Relaxed structures from a DFT study of Zr(NMe2)4 adsorbed on bare Ta(110)

They can include metastable forms and reference structures, such as a clean host or a free molecule. Learned potentials proposed many of the starting structures, and made any amorphous part.

A slab (C8H24N4Ta64Zr), relaxed in r2SCAN+rVV10 with the first 32 atoms held:
101
Lattice="11.4097 0 0 -3.8032 10.7572 0 0 0 31" pbc="T T F"
Ta 0.951 1.345 5
Ta 3.803 1.345 5
Ta 6.656 1.345 5
Ta 9.508 1.345 5
Ta 0 4.034 5
Ta 2.852 4.034 5
Ta 5.705 4.034 5
Ta 8.557 4.034 5
Ta -0.951 6.723 5
Ta 1.902 6.723 5
Ta 4.754 6.723 5
Ta 7.606 6.723 5
Ta -1.902 9.412 5
Ta 0.951 9.412 5
Ta 3.803 9.412 5
Ta 6.656 9.412 5
Ta 0 0 7.329
Ta 2.852 0 7.329
Ta 5.705 0 7.329
Ta 8.557 0 7.329
Ta -0.951 2.689 7.329
Ta 1.902 2.689 7.329
Ta 4.754 2.689 7.329
Ta 7.606 2.689 7.329
Ta -1.902 5.379 7.329
Ta 0.951 5.379 7.329
Ta 3.803 5.379 7.329
Ta 6.656 5.379 7.329
Ta -2.852 8.068 7.329
Ta 0 8.068 7.329
Ta 2.852 8.068 7.329
Ta 5.705 8.068 7.329
Ta 0.946 1.338 9.619
Ta 3.801 1.346 9.648
Ta 9.504 1.345 9.618
Ta 6.649 1.357 9.633
Ta 8.543 4.033 9.635
Ta -0.942 6.712 9.636
Ta 7.604 6.726 9.647
Ta -1.887 9.403 9.637
Ta 0.963 9.408 9.637
Ta 6.658 9.419 9.62
Ta 0.01 4.04 9.668
Ta 2.84 4.042 9.667
Ta 5.69 4.039 9.701
Ta 1.912 6.717 9.706
Ta 4.741 6.734 9.661
Ta 3.798 9.406 9.669
Ta 8.575 0.018 11.844
Ta 1.859 2.695 11.832
Ta 10.446 2.665 11.838
Ta 0.003 8.061 11.826
Ta 5.68 8.095 11.831
Ta 2.82 0.019 11.883
Ta 5.689 0.029 11.851
Ta 7.615 2.675 11.892
Ta 6.778 5.383 11.913
Ta 9.475 5.389 11.853
Ta 8.531 8.098 11.883
Ta 7.606 10.753 11.882
Ta 4.772 2.566 11.953
Ta 3.788 5.416 12.022
Ta 0.946 5.402 12.185
Ta 2.822 8.071 12.198
H 3.579 2.995 14.005
N 4.394 4.955 14.191
H 6.526 4.977 14.247
H 5.359 3.067 14.291
N 0.683 5.191 14.42
N 2.872 8.375 14.44
C 4.382 3.539 14.543
H 5.745 6.569 14.479
H 1.571 3.257 14.569
H 5.002 8.408 14.562
H -1.424 5.372 14.658
C 5.65 5.507 14.702
Zr 2.622 6.196 14.707
H 1.837 10.222 14.677
H -0.181 3.277 14.754
H -0.542 6.898 14.766
H 0.809 8.794 14.775
H 4.227 9.957 14.85
C 0.739 3.831 14.987
C -0.494 5.84 15.025
C 4.129 8.876 15.023
C 1.794 9.183 15.042
H 4.21 3.341 15.609
H 5.766 5.367 15.784
H 0.862 3.868 16.08
H -0.485 5.725 16.118
H 4.162 8.688 16.108
H 1.896 9.216 16.136
N 2.983 5.858 16.744
H 1.282 7.125 16.671
H 4.567 4.585 17.268
C 1.933 6.615 17.399
C 3.779 5.175 17.733
H 1.269 5.975 18.003
H 2.329 7.403 18.058
H 3.168 4.492 18.344
H 4.259 5.881 18.429

A slab (C8H24N4Ta64Zr), relaxed in r2SCAN+rVV10 with the first 32 atoms held:
101
Lattice="11.4097 0 0 -3.8032 10.7572 0 0 0 31" pbc="T T F"
Ta 0.951 1.345 5
Ta 3.803 1.345 5
Ta 6.656 1.345 5
Ta 9.508 1.345 5
Ta 0 4.034 5
Ta 2.852 4.034 5
Ta 5.705 4.034 5
Ta 8.557 4.034 5
Ta -0.951 6.723 5
Ta 1.902 6.723 5
Ta 4.754 6.723 5
Ta 7.606 6.723 5
Ta -1.902 9.412 5
Ta 0.951 9.412 5
Ta 3.803 9.412 5
Ta 6.656 9.412 5
Ta 0 0 7.329
Ta 2.852 0 7.329
Ta 5.705 0 7.329
Ta 8.557 0 7.329
Ta -0.951 2.689 7.329
Ta 1.902 2.689 7.329
Ta 4.754 2.689 7.329
Ta 7.606 2.689 7.329
Ta -1.902 5.379 7.329
Ta 0.951 5.379 7.329
Ta 3.803 5.379 7.329
Ta 6.656 5.379 7.329
Ta -2.852 8.068 7.329
Ta 0 8.068 7.329
Ta 2.852 8.068 7.329
Ta 5.705 8.068 7.329
Ta 0.947 1.34 9.62
Ta 3.801 1.347 9.646
Ta 9.508 1.345 9.617
Ta 6.654 1.354 9.634
Ta 8.547 4.032 9.633
Ta -0.942 6.713 9.639
Ta 7.603 6.724 9.647
Ta -1.888 9.403 9.639
Ta 0.964 9.407 9.639
Ta 6.66 9.418 9.62
Ta 0.011 4.044 9.675
Ta 2.844 4.047 9.665
Ta 5.695 4.042 9.69
Ta 1.913 6.715 9.698
Ta 4.74 6.727 9.666
Ta 3.799 9.398 9.674
Ta 8.58 0.026 11.837
Ta 1.876 2.708 11.826
Ta 10.443 2.662 11.839
Ta -0.013 8.079 11.833
Ta 5.685 8.085 11.827
Ta 2.82 0.023 11.886
Ta 5.688 0.027 11.853
Ta 4.792 2.58 11.909
Ta 7.623 2.678 11.899
Ta 6.771 5.379 11.92
Ta 9.476 5.384 11.851
Ta 8.524 8.089 11.886
Ta -3.798 10.755 11.878
Ta 3.805 5.372 12.033
Ta 0.962 5.436 12.194
Ta 2.807 8.036 12.187
H 5.096 2.992 14.314
H 6.473 4.831 14.311
N 4.354 4.987 14.305
N 0.668 5.217 14.389
H 5.85 6.501 14.41
N 2.95 8.393 14.379
H 3.329 3.13 14.508
H 1.356 3.199 14.482
H 5.08 8.313 14.465
C 5.668 5.476 14.735
H -1.408 5.591 14.679
Zr 2.599 6.239 14.74
H 2.002 10.277 14.662
H -0.348 3.414 14.848
C 4.277 3.597 14.769
H -0.387 7.023 14.789
H 0.919 8.888 14.783
H 4.388 9.892 14.81
C 0.645 3.868 14.975
C -0.431 5.959 15.033
C 4.237 8.812 14.952
C 1.926 9.236 15.021
H 5.804 5.424 15.826
H 4.43 3.508 15.855
H 4.275 8.596 16.032
H 0.876 3.904 16.052
H -0.392 5.828 16.122
H 2.068 9.245 16.109
N 2.29 6.48 16.808
H 4.007 5.26 16.974
H 0.604 7.703 17.099
C 3.281 5.784 17.606
C 1.358 7.165 17.674
H 3.854 6.473 18.247
H 2.825 5.028 18.264
H 0.835 6.463 18.341
H 1.87 7.895 18.321

A slab (C8H24N4Ta64Zr), relaxed in r2SCAN+rVV10 with the first 32 atoms held:
101
Lattice="11.4097 0 0 -3.8032 10.7572 0 0 0 31" pbc="T T F"
Ta 0.951 1.345 5
Ta 3.803 1.345 5
Ta 6.656 1.345 5
Ta 9.508 1.345 5
Ta 0 4.034 5
Ta 2.852 4.034 5
Ta 5.705 4.034 5
Ta 8.557 4.034 5
Ta -0.951 6.723 5
Ta 1.902 6.723 5
Ta 4.754 6.723 5
Ta 7.606 6.723 5
Ta -1.902 9.412 5
Ta 0.951 9.412 5
Ta 3.803 9.412 5
Ta 6.656 9.412 5
Ta 0 0 7.329
Ta 2.852 0 7.329
Ta 5.705 0 7.329
Ta 8.557 0 7.329
Ta -0.951 2.689 7.329
Ta 1.902 2.689 7.329
Ta 4.754 2.689 7.329
Ta 7.606 2.689 7.329
Ta -1.902 5.379 7.329
Ta 0.951 5.379 7.329
Ta 3.803 5.379 7.329
Ta 6.656 5.379 7.329
Ta -2.852 8.068 7.329
Ta 0 8.068 7.329
Ta 2.852 8.068 7.329
Ta 5.705 8.068 7.329
Ta 0.947 1.339 9.62
Ta 6.643 1.35 9.637
Ta 9.492 1.355 9.637
Ta 0.001 4.031 9.646
Ta 8.548 4.046 9.636
Ta -0.938 6.724 9.635
Ta -1.898 9.412 9.619
Ta 0.956 9.4 9.633
Ta 3.805 9.412 9.647
Ta 6.66 9.419 9.619
Ta 3.808 1.352 9.669
Ta 2.865 4.024 9.66
Ta 5.694 4.041 9.706
Ta 1.916 6.719 9.702
Ta 4.766 6.717 9.667
Ta 7.596 6.717 9.668
Ta 1.926 2.662 11.831
Ta 7.601 2.698 11.826
Ta -2.841 8.093 11.838
Ta 5.746 8.064 11.832
Ta -0.969 10.74 11.845
Ta 0 0.005 11.882
Ta -0.926 2.66 11.883
Ta -1.872 5.369 11.853
Ta 0.826 5.374 11.913
Ta -0.01 8.083 11.892
Ta 1.916 10.73 11.851
Ta 4.785 10.739 11.883
Ta 3.816 5.341 12.019
Ta 2.834 8.193 11.954
Ta 4.783 2.687 12.2
Ta 6.657 5.357 12.186
H 4.009 7.766 13.995
H 1.067 5.778 14.238
N 3.2 5.804 14.186
H 2.229 7.69 14.287
N 4.732 2.387 14.442
N 6.91 5.575 14.422
H 1.853 4.187 14.47
C 3.208 7.221 14.536
H 2.602 2.346 14.565
H 6.013 7.505 14.562
H 5.777 0.547 14.684
Zr 4.972 4.567 14.707
C 1.944 5.249 14.694
H 9.016 5.404 14.669
H 6.796 1.98 14.78
H 8.141 3.875 14.775
H 7.765 7.494 14.753
H 3.383 0.8 14.853
C 5.814 1.587 15.047
C 3.476 1.881 15.026
C 8.088 4.933 15.033
C 6.846 6.936 14.984
H 3.384 7.421 15.6
H 1.824 5.389 15.775
H 5.711 1.556 16.141
H 3.443 2.068 16.11
H 8.073 5.048 16.126
H 6.72 6.903 16.076
H 6.305 3.648 16.683
N 4.6 4.911 16.742
H 3.011 6.184 17.253
C 5.648 4.159 17.405
C 3.798 5.596 17.723
H 6.306 4.801 18.011
H 5.25 3.371 18.064
H 4.404 6.283 18.336
H 3.315 4.892 18.42

A slab (C8H24N4Ta64Zr), relaxed in r2SCAN+rVV10 with the first 32 atoms held:
101
Lattice="11.4097 0 0 -3.8032 10.7572 0 0 0 31" pbc="T T F"
Ta 0.951 1.345 5
Ta 3.803 1.345 5
Ta 6.656 1.345 5
Ta 9.508 1.345 5
Ta 0 4.034 5
Ta 2.852 4.034 5
Ta 5.705 4.034 5
Ta 8.557 4.034 5
Ta -0.951 6.723 5
Ta 1.902 6.723 5
Ta 4.754 6.723 5
Ta 7.606 6.723 5
Ta -1.902 9.412 5
Ta 0.951 9.412 5
Ta 3.803 9.412 5
Ta 6.656 9.412 5
Ta 0 0 7.329
Ta 2.852 0 7.329
Ta 5.705 0 7.329
Ta 8.557 0 7.329
Ta -0.951 2.689 7.329
Ta 1.902 2.689 7.329
Ta 4.754 2.689 7.329
Ta 7.606 2.689 7.329
Ta -1.902 5.379 7.329
Ta 0.951 5.379 7.329
Ta 3.803 5.379 7.329
Ta 6.656 5.379 7.329
Ta -2.852 8.068 7.329
Ta 0 8.068 7.329
Ta 2.852 8.068 7.329
Ta 5.705 8.068 7.329
Ta 6.666 1.346 9.634
Ta 0.002 4.032 9.647
Ta 2.856 4.04 9.621
Ta 5.706 4.035 9.617
Ta 8.559 4.024 9.633
Ta -0.963 6.729 9.639
Ta 1.888 6.733 9.639
Ta 4.751 6.718 9.62
Ta 0.942 9.424 9.639
Ta 3.807 9.411 9.646
Ta 0.959 1.333 9.666
Ta 3.791 1.336 9.674
Ta 9.519 1.338 9.69
Ta 7.612 6.738 9.675
Ta -1.913 9.42 9.698
Ta 6.67 9.409 9.665
Ta 1.923 2.679 11.828
Ta 4.771 2.721 11.836
Ta 6.636 5.356 11.84
Ta 5.733 8.048 11.825
Ta 0.015 8.061 11.833
Ta 8.441 0 11.911
Ta 7.59 2.701 11.899
Ta -0.989 2.798 11.917
Ta -1.886 5.351 11.85
Ta 0.983 5.355 11.886
Ta 3.8 5.384 11.878
Ta 2.885 8.046 11.886
Ta 1.933 10.75 11.853
Ta 11.405 0.001 12.033
Ta -2.801 8.098 12.198
Ta -0.966 10.706 12.184
H 8.728 0.447 14.306
N 10.854 0.386 14.304
H 10.021 2.341 14.315
N 3.129 0.212 14.376
H 2.352 2.199 14.449
H 0.39 2.29 14.445
N 8.511 7.754 14.394
H 6.38 7.738 14.505
H 5.623 9.57 14.466
C -0.526 1.784 14.748
H -1.855 5.922 14.689
Zr -2.586 9.916 14.74
H 1.418 10.702 14.655
H 4.07 2.066 14.799
H -0.842 7.361 14.781
H 0.468 9.221 14.789
C 5.759 10.612 14.751
C 3.099 1.569 14.941
H 7.147 6.199 14.861
C -1.829 6.968 15.035
C 7.25 7.286 14.989
C 0.462 10.287 15.019
H -0.639 1.883 15.839
H 5.619 10.704 15.84
H 2.88 1.54 16.021
H -1.958 6.969 16.125
H 7.217 7.514 16.067
H 0.427 10.432 16.106
N -2.258 9.71 16.809
H 11.195 0.112 16.974
H -0.524 8.556 17.1
C -3.272 10.374 17.606
C -1.293 9.073 17.675
H 0.962 0.393 18.259
H -1.771 8.334 18.338
H 7.592 9.669 18.253
H -0.79 9.805 18.327

A slab (C8H24N4Ta64Zr), relaxed in rev-vdW-DF2 with the first 32 atoms held:
101
Lattice="11.4314 0 0 -3.8105 10.7776 0 0 0 31.0589" pbc="T T F"
Ta 0.953 1.348 5.009
Ta 3.81 1.348 5.009
Ta 6.669 1.348 5.009
Ta 9.526 1.348 5.009
Ta 0 4.042 5.009
Ta 2.857 4.042 5.009
Ta 5.716 4.042 5.009
Ta 8.573 4.042 5.009
Ta -0.953 6.736 5.009
Ta 1.906 6.736 5.009
Ta 4.763 6.736 5.009
Ta 7.621 6.736 5.009
Ta -1.906 9.43 5.009
Ta 0.953 9.43 5.009
Ta 3.81 9.43 5.009
Ta 6.669 9.43 5.009
Ta 0 0 7.343
Ta 2.857 0 7.343
Ta 5.716 0 7.343
Ta 8.573 0 7.343
Ta -0.953 2.694 7.343
Ta 1.906 2.694 7.343
Ta 4.763 2.694 7.343
Ta 7.621 2.694 7.343
Ta -1.906 5.389 7.343
Ta 0.953 5.389 7.343
Ta 3.81 5.389 7.343
Ta 6.669 5.389 7.343
Ta -2.857 8.083 7.343
Ta 0 8.083 7.343
Ta 2.857 8.083 7.343
Ta 5.716 8.083 7.343
Ta 0.951 1.343 9.641
Ta -1.905 9.431 9.636
Ta 6.671 9.434 9.641
Ta 3.818 1.363 9.689
Ta 6.653 1.357 9.662
Ta 9.511 1.357 9.659
Ta 0.005 4.041 9.665
Ta 2.878 4.038 9.688
Ta 5.702 4.051 9.716
Ta 8.559 4.053 9.661
Ta -0.94 6.737 9.654
Ta 1.921 6.725 9.706
Ta 4.773 6.718 9.689
Ta 7.607 6.724 9.688
Ta 0.956 9.418 9.653
Ta 3.812 9.425 9.665
Ta 1.929 2.682 11.849
Ta -0.001 0.002 11.896
Ta -0.925 2.671 11.899
Ta 7.629 2.691 11.861
Ta -1.871 5.384 11.869
Ta 0.848 5.395 11.923
Ta -2.85 8.102 11.855
Ta -0.017 8.094 11.922
Ta 5.73 8.069 11.85
Ta 2.817 8.177 11.927
Ta 1.921 10.745 11.868
Ta -0.966 10.764 11.857
Ta 4.794 10.759 11.9
Ta 3.821 5.377 12.093
Ta 4.8 2.706 12.207
Ta 6.665 5.356 12.202
H 1.122 5.814 14.323
N 3.259 5.764 14.312
H 2.431 7.731 14.342
N 4.763 2.345 14.448
N 6.984 5.541 14.444
H 4.224 7.664 14.438
H 1.842 4.172 14.458
H 5.778 0.471 14.649
H 2.626 2.353 14.591
H 9.1 5.29 14.634
H 6.193 7.528 14.574
H 3.377 0.767 14.827
H 6.833 1.895 14.754
H 8.165 3.784 14.759
Zr 5.041 4.522 14.754
C 1.97 5.219 14.762
C 3.303 7.162 14.764
H 7.947 7.413 14.8
C 5.839 1.514 15.03
C 3.499 1.85 15.033
C 8.155 4.851 15.024
C 6.986 6.904 15.015
H 1.837 5.286 15.859
H 3.221 7.26 15.863
H 5.748 1.466 16.133
H 3.482 2.007 16.13
H 8.175 4.964 16.126
H 6.84 6.873 16.114
H 6.546 3.508 16.781
N 4.782 4.702 16.84
H 3.091 5.851 17.371
C 5.855 3.977 17.505
C 3.913 5.291 17.834
H 5.47 3.159 18.149
H 6.472 4.641 18.146
H 3.463 4.519 18.494
H 4.464 5.992 18.497

A slab (C8H24N4Ta64Zr), relaxed in vdW-DF2 with the first 32 atoms held:
101
Lattice="11.7143 0 0 -3.9048 11.0444 0 0 0 31.8277" pbc="T T F"
Ta 0.976 1.381 5.133
Ta 3.905 1.381 5.133
Ta 6.834 1.381 5.133
Ta 9.762 1.381 5.133
Ta 0 4.142 5.133
Ta 2.928 4.142 5.133
Ta 5.857 4.142 5.133
Ta 8.786 4.142 5.133
Ta -0.976 6.902 5.133
Ta 1.953 6.902 5.133
Ta 4.881 6.902 5.133
Ta 7.809 6.902 5.133
Ta -1.953 9.663 5.133
Ta 0.976 9.663 5.133
Ta 3.905 9.663 5.133
Ta 6.834 9.663 5.133
Ta 0 0 7.525
Ta 2.928 0 7.525
Ta 5.857 0 7.525
Ta 8.786 0 7.525
Ta -0.976 2.761 7.525
Ta 1.953 2.761 7.525
Ta 4.881 2.761 7.525
Ta 7.809 2.761 7.525
Ta -1.953 5.523 7.525
Ta 0.976 5.523 7.525
Ta 3.905 5.523 7.525
Ta 6.834 5.523 7.525
Ta -2.928 8.283 7.525
Ta 0 8.283 7.525
Ta 2.928 8.283 7.525
Ta 5.857 8.283 7.525
Ta 0.975 1.377 9.879
Ta 3.911 1.403 9.932
Ta 6.815 1.389 9.897
Ta 9.747 1.391 9.901
Ta 0.006 4.139 9.902
Ta 2.959 4.147 9.935
Ta 8.772 4.156 9.897
Ta -0.966 6.906 9.887
Ta 1.965 6.894 9.927
Ta 4.886 6.872 9.935
Ta 7.791 6.889 9.932
Ta -1.955 9.666 9.871
Ta 0.977 9.653 9.887
Ta 3.91 9.659 9.902
Ta 6.836 9.666 9.879
Ta 5.846 4.15 9.98
Ta 1.977 2.758 12.132
Ta 7.804 2.764 12.137
Ta -1.916 5.529 12.149
Ta -2.916 8.302 12.141
Ta 5.869 8.261 12.132
Ta -0.99 11.027 12.141
Ta 1.958 11.008 12.149
Ta 11.708 0.004 12.183
Ta -0.95 2.741 12.19
Ta 0.888 5.534 12.181
Ta -0.012 8.291 12.209
Ta 2.887 8.363 12.181
Ta 4.908 11.027 12.19
Ta 3.931 5.505 12.412
Ta 4.92 2.779 12.558
Ta 6.831 5.478 12.558
N 4.865 2.413 14.861
N 7.162 5.648 14.862
N 3.421 5.87 14.927
H 2.723 2.419 15.034
H 1.279 5.905 14.957
H 6.455 7.669 15.039
H 2.684 7.882 14.955
H 5.891 0.536 15.083
H 1.983 4.292 15.107
H 9.271 5.293 15.083
H 4.44 7.747 15.103
H 6.939 1.95 15.187
H 8.279 3.839 15.184
Zr 5.189 4.615 15.222
H 3.465 0.843 15.278
H 8.188 7.483 15.279
C 2.11 5.331 15.397
C 3.5 7.286 15.395
C 5.954 1.568 15.457
C 3.586 1.916 15.469
C 8.316 4.894 15.456
C 7.213 7.018 15.471
H 5.861 1.535 16.548
H 8.317 4.991 16.547
H 2.01 5.408 16.489
H 3.396 7.357 16.487
H 3.585 2.081 16.556
H 7.059 6.963 16.559
N 5.347 4.502 17.371
H 7.082 3.269 17.478
H 3.649 5.71 17.807
C 6.373 3.772 18.135
C 4.43 5.152 18.322
H 5.92 3.006 18.785
H 6.945 4.451 18.787
H 3.938 4.414 18.975
H 4.966 5.857 18.977
